Relaxed structures from a DFT study of SiCl2F adsorbed on Ni/Si-terminated NiSi(111)

They can include metastable forms and reference structures, such as a clean host or a free molecule. Learned potentials proposed many of the starting structures, and made any amorphous part.

A slab (Cl2FNi42Si49), relaxed in rev-vdW-DF2 with the first 51 atoms held:
94
Lattice="12.2077 0 0 -3.6401 9.4845 0 0 0 25" pbc="T T F"
Si 10.925 0.632 6
Si 5.643 3.794 6
Si 0.36 6.955 6
Ni 10.224 2.833 6.214
Ni 4.942 5.995 6.214
Ni -0.341 9.156 6.214
Si 5.426 0.475 6.349
Si 0.144 3.637 6.349
Si 7.069 6.798 6.349
Si 1.746 1.488 6.425
Si 8.671 4.65 6.425
Si 3.389 7.811 6.425
Ni 3.874 2.291 6.56
Ni -1.409 5.453 6.56
Ni 5.516 8.614 6.56
Si 8.455 1.331 6.774
Si 3.172 4.492 6.774
Si -2.11 7.654 6.774
Ni 6.365 2.25 7.511
Ni 1.083 5.412 7.511
Ni 8.008 8.573 7.511
Ni -0.119 1.743 7.78
Ni 6.806 4.905 7.78
Ni 1.523 8.066 7.78
Si 9.998 2.662 8.517
Si 4.716 5.824 8.517
Si -0.567 8.985 8.517
Ni 2.372 1.702 8.731
Ni 9.297 4.863 8.731
Ni 4.015 8.025 8.731
Si 6.102 0.357 8.942
Si 4.499 2.505 8.866
Si 0.82 3.518 8.942
Si -0.783 5.667 8.866
Si 7.745 6.68 8.942
Si 6.142 8.828 8.866
Ni 8.229 1.16 9.077
Ni 2.947 4.321 9.077
Ni -2.336 7.483 9.077
Si 0.603 0.2 9.291
Si 7.528 3.361 9.291
Si 2.246 6.522 9.291
Ni 10.721 1.119 10.028
Ni 5.438 4.28 10.028
Ni 0.156 7.441 10.028
Ni 4.236 0.612 10.296
Ni -1.046 3.773 10.296
Ni 5.879 6.934 10.296
Si 2.147 1.531 11.033
Si 9.072 4.692 11.033
Si 3.789 7.854 11.033
Ni 6.722 0.559 11.228
Ni 8.364 6.878 11.231
Ni 1.425 3.724 11.259
Si 8.861 1.346 11.425
Si 3.573 4.5 11.418
Si -1.708 7.677 11.408
Si 5.168 2.367 11.5
Si -0.115 5.542 11.459
Si 6.811 8.689 11.485
Ni 0.379 0.009 11.577
Ni 7.31 3.169 11.58
Ni 2.022 6.329 11.578
Si -0.32 2.218 11.768
Si 6.604 5.385 11.799
Si 1.327 8.551 11.792
Ni 4.482 6.296 12.543
Ni -0.794 9.463 12.542
Ni 9.756 3.135 12.586
Ni -1.998 5.79 12.822
Ni 3.272 2.619 12.868
Ni 4.926 8.928 12.856
Si 6.559 0.296 13.636
Si 8.205 6.592 13.642
Ni 5.719 2.528 13.726
Si 1.233 3.447 13.664
Ni 0.438 5.689 13.677
Ni 7.376 8.83 13.708
Si 0.943 0.021 13.939
Ni -0.496 1.834 13.941
Si 2.569 6.356 13.937
Si 9.502 1.217 14.017
Si 7.851 3.227 13.952
Si 4.207 4.403 14.036
Ni 6.412 5.029 13.991
Si -1.058 7.549 14.021
Ni 1.148 8.187 13.982
Si 4.199 0.907 14.238
Si -1.131 4.108 14.239
Si 5.846 7.231 14.231
Si -1.544 4.211 16.545
F 9.636 3.092 17.064
Cl 9.855 6.027 17.109
Cl 0.213 3.932 17.58

A slab (Cl2FNi42Si49), relaxed in rev-vdW-DF2 with the first 51 atoms held:
94
Lattice="12.2077 0 0 -3.6401 9.4845 0 0 0 25" pbc="T T F"
Si 10.925 0.632 6
Si 5.643 3.794 6
Si 0.36 6.955 6
Ni 10.224 2.833 6.214
Ni 4.942 5.995 6.214
Ni -0.341 9.156 6.214
Si 5.426 0.475 6.349
Si 0.144 3.637 6.349
Si 7.069 6.798 6.349
Si 1.746 1.488 6.425
Si 8.671 4.65 6.425
Si 3.389 7.811 6.425
Ni 3.874 2.291 6.56
Ni -1.409 5.453 6.56
Ni 5.516 8.614 6.56
Si 8.455 1.331 6.774
Si 3.172 4.492 6.774
Si -2.11 7.654 6.774
Ni 6.365 2.25 7.511
Ni 1.083 5.412 7.511
Ni 8.008 8.573 7.511
Ni -0.119 1.743 7.78
Ni 6.806 4.905 7.78
Ni 1.523 8.066 7.78
Si 9.998 2.662 8.517
Si 4.716 5.824 8.517
Si -0.567 8.985 8.517
Ni 2.372 1.702 8.731
Ni 9.297 4.863 8.731
Ni 4.015 8.025 8.731
Si 6.102 0.357 8.942
Si 4.499 2.505 8.866
Si 0.82 3.518 8.942
Si -0.783 5.667 8.866
Si 7.745 6.68 8.942
Si 6.142 8.828 8.866
Ni 8.229 1.16 9.077
Ni 2.947 4.321 9.077
Ni -2.336 7.483 9.077
Si 0.603 0.2 9.291
Si 7.528 3.361 9.291
Si 2.246 6.522 9.291
Ni 10.721 1.119 10.028
Ni 5.438 4.28 10.028
Ni 0.156 7.441 10.028
Ni 4.236 0.612 10.296
Ni -1.046 3.773 10.296
Ni 5.879 6.934 10.296
Si 2.147 1.531 11.033
Si 9.072 4.692 11.033
Si 3.789 7.854 11.033
Ni 6.726 0.557 11.229
Ni 8.366 6.88 11.235
Ni 1.425 3.725 11.256
Si 8.861 1.352 11.405
Si 3.575 4.5 11.416
Si -0.114 5.549 11.449
Si -1.7 7.674 11.407
Si 5.17 2.367 11.491
Si 6.8 8.69 11.461
Ni -3.26 9.467 11.548
Ni 7.31 3.166 11.584
Ni 2.025 6.328 11.582
Si -0.314 2.204 11.81
Si 6.606 5.384 11.796
Si 1.326 8.551 11.793
Ni 4.49 6.298 12.537
Ni -0.799 9.464 12.542
Ni 9.76 3.136 12.586
Ni -2.003 5.806 12.827
Ni 3.282 2.611 12.862
Ni 4.926 8.932 12.86
Si 6.546 0.285 13.633
Si 1.275 3.454 13.64
Si 8.196 6.592 13.641
Ni 5.71 2.519 13.722
Ni 0.454 5.681 13.677
Ni 7.373 8.822 13.668
Si 0.929 0.044 13.892
Si 2.589 6.367 13.943
Si 9.469 1.233 13.982
Si 7.835 3.209 13.961
Si 4.214 4.404 14.04
Ni 6.418 5.025 13.99
Si -1.06 7.566 14.032
Ni 1.145 8.178 13.982
Ni -0.535 1.896 14.098
Si 4.19 0.902 14.246
Si -1.124 4.16 14.169
Si 5.837 7.228 14.235
Si -0.635 2.2 16.257
Cl 10.536 4.273 16.439
F 10.63 1.389 17.274
Cl 1.093 2.551 17.344

A slab (Cl2FNi42Si49), relaxed in rev-vdW-DF2 with the first 51 atoms held:
94
Lattice="12.2077 0 0 -3.6401 9.4845 0 0 0 25" pbc="T T F"
Si 10.925 0.632 6
Si 5.643 3.794 6
Si 0.36 6.955 6
Ni 10.224 2.833 6.214
Ni 4.942 5.995 6.214
Ni -0.341 9.156 6.214
Si 5.426 0.475 6.349
Si 0.144 3.637 6.349
Si 7.069 6.798 6.349
Si 1.746 1.488 6.425
Si 8.671 4.65 6.425
Si 3.389 7.811 6.425
Ni 3.874 2.291 6.56
Ni -1.409 5.453 6.56
Ni 5.516 8.614 6.56
Si 8.455 1.331 6.774
Si 3.172 4.492 6.774
Si -2.11 7.654 6.774
Ni 6.365 2.25 7.511
Ni 1.083 5.412 7.511
Ni 8.008 8.573 7.511
Ni -0.119 1.743 7.78
Ni 6.806 4.905 7.78
Ni 1.523 8.066 7.78
Si 9.998 2.662 8.517
Si 4.716 5.824 8.517
Si -0.567 8.985 8.517
Ni 2.372 1.702 8.731
Ni 9.297 4.863 8.731
Ni 4.015 8.025 8.731
Si 6.102 0.357 8.942
Si 4.499 2.505 8.866
Si 0.82 3.518 8.942
Si -0.783 5.667 8.866
Si 7.745 6.68 8.942
Si 6.142 8.828 8.866
Ni 8.229 1.16 9.077
Ni 2.947 4.321 9.077
Ni -2.336 7.483 9.077
Si 0.603 0.2 9.291
Si 7.528 3.361 9.291
Si 2.246 6.522 9.291
Ni 10.721 1.119 10.028
Ni 5.438 4.28 10.028
Ni 0.156 7.441 10.028
Ni 4.236 0.612 10.296
Ni -1.046 3.773 10.296
Ni 5.879 6.934 10.296
Si 2.147 1.531 11.033
Si 9.072 4.692 11.033
Si 3.789 7.854 11.033
Ni 6.722 0.559 11.229
Ni 8.364 6.878 11.23
Ni 1.424 3.725 11.26
Si 8.862 1.349 11.424
Si 3.572 4.501 11.418
Si -1.708 7.678 11.407
Si 5.166 2.367 11.501
Si -0.116 5.542 11.46
Si 6.811 8.69 11.484
Ni 0.378 0.009 11.576
Ni 7.308 3.169 11.577
Ni 2.021 6.33 11.579
Si -0.322 2.219 11.77
Si 6.603 5.385 11.799
Si 1.327 8.552 11.792
Ni 4.481 6.296 12.543
Ni -0.795 9.465 12.543
Ni 9.752 3.139 12.598
Ni -1.999 5.791 12.822
Ni 3.27 2.619 12.869
Ni 4.925 8.927 12.854
Si 6.559 0.299 13.637
Si 8.203 6.593 13.64
Ni 5.716 2.53 13.728
Si 1.23 3.448 13.664
Ni 0.438 5.689 13.679
Ni 7.376 8.832 13.707
Si 0.942 0.026 13.939
Ni -0.499 1.84 13.945
Si 7.844 3.235 13.945
Si 2.569 6.359 13.938
Si 9.501 1.213 14.008
Si 4.204 4.404 14.035
Ni 6.407 5.035 13.992
Si -1.059 7.55 14.018
Ni 1.148 8.189 13.983
Si 4.197 0.908 14.24
Si -1.134 4.113 14.248
Si 5.844 7.235 14.233
Si -1.556 4.283 16.553
Cl -2.309 6.139 17.065
Cl 9.358 2.866 17.315
F -0.181 4.113 17.359

A slab (Cl2FNi42Si49), relaxed in rev-vdW-DF2 with the first 51 atoms held:
94
Lattice="12.2077 0 0 -3.6401 9.4845 0 0 0 25" pbc="T T F"
Si 10.925 0.632 6
Si 5.643 3.794 6
Si 0.36 6.955 6
Ni 10.224 2.833 6.214
Ni 4.942 5.995 6.214
Ni -0.341 9.156 6.214
Si 5.426 0.475 6.349
Si 0.144 3.637 6.349
Si 7.069 6.798 6.349
Si 1.746 1.488 6.425
Si 8.671 4.65 6.425
Si 3.389 7.811 6.425
Ni 3.874 2.291 6.56
Ni -1.409 5.453 6.56
Ni 5.516 8.614 6.56
Si 8.455 1.331 6.774
Si 3.172 4.492 6.774
Si -2.11 7.654 6.774
Ni 6.365 2.25 7.511
Ni 1.083 5.412 7.511
Ni 8.008 8.573 7.511
Ni -0.119 1.743 7.78
Ni 6.806 4.905 7.78
Ni 1.523 8.066 7.78
Si 9.998 2.662 8.517
Si 4.716 5.824 8.517
Si -0.567 8.985 8.517
Ni 2.372 1.702 8.731
Ni 9.297 4.863 8.731
Ni 4.015 8.025 8.731
Si 6.102 0.357 8.942
Si 4.499 2.505 8.866
Si 0.82 3.518 8.942
Si -0.783 5.667 8.866
Si 7.745 6.68 8.942
Si 6.142 8.828 8.866
Ni 8.229 1.16 9.077
Ni 2.947 4.321 9.077
Ni -2.336 7.483 9.077
Si 0.603 0.2 9.291
Si 7.528 3.361 9.291
Si 2.246 6.522 9.291
Ni 10.721 1.119 10.028
Ni 5.438 4.28 10.028
Ni 0.156 7.441 10.028
Ni 4.236 0.612 10.296
Ni -1.046 3.773 10.296
Ni 5.879 6.934 10.296
Si 2.147 1.531 11.033
Si 9.072 4.692 11.033
Si 3.789 7.854 11.033
Ni 6.722 0.559 11.229
Ni 8.364 6.878 11.231
Ni 1.425 3.724 11.259
Si 8.861 1.346 11.425
Si 3.573 4.5 11.418
Si -1.708 7.678 11.408
Si 5.167 2.367 11.5
Si -0.115 5.542 11.459
Si 6.811 8.689 11.485
Ni 0.378 0.009 11.577
Ni 7.309 3.168 11.58
Ni 2.022 6.329 11.578
Si -0.32 2.218 11.768
Si 6.604 5.385 11.799
Si 1.327 8.551 11.793
Ni 4.481 6.296 12.543
Ni -0.795 9.464 12.542
Ni 9.756 3.135 12.587
Ni -1.998 5.79 12.821
Ni 3.271 2.619 12.869
Ni 4.926 8.928 12.856
Si 6.559 0.296 13.636
Si 8.204 6.592 13.642
Ni 5.719 2.529 13.726
Si 1.232 3.447 13.664
Ni 0.438 5.689 13.677
Ni 7.376 8.831 13.708
Si 0.943 0.023 13.939
Ni -0.497 1.836 13.941
Si 2.569 6.357 13.937
Si 9.501 1.217 14.017
Si 7.851 3.228 13.952
Si 4.206 4.403 14.036
Ni 6.411 5.03 13.991
Si -1.059 7.55 14.021
Ni 1.147 8.188 13.983
Si 4.199 0.908 14.238
Si -1.133 4.11 14.24
Si 5.846 7.231 14.231
Si -1.557 4.222 16.543
F 9.623 3.102 17.062
Cl 9.833 6.037 17.098
Cl 0.195 3.951 17.588
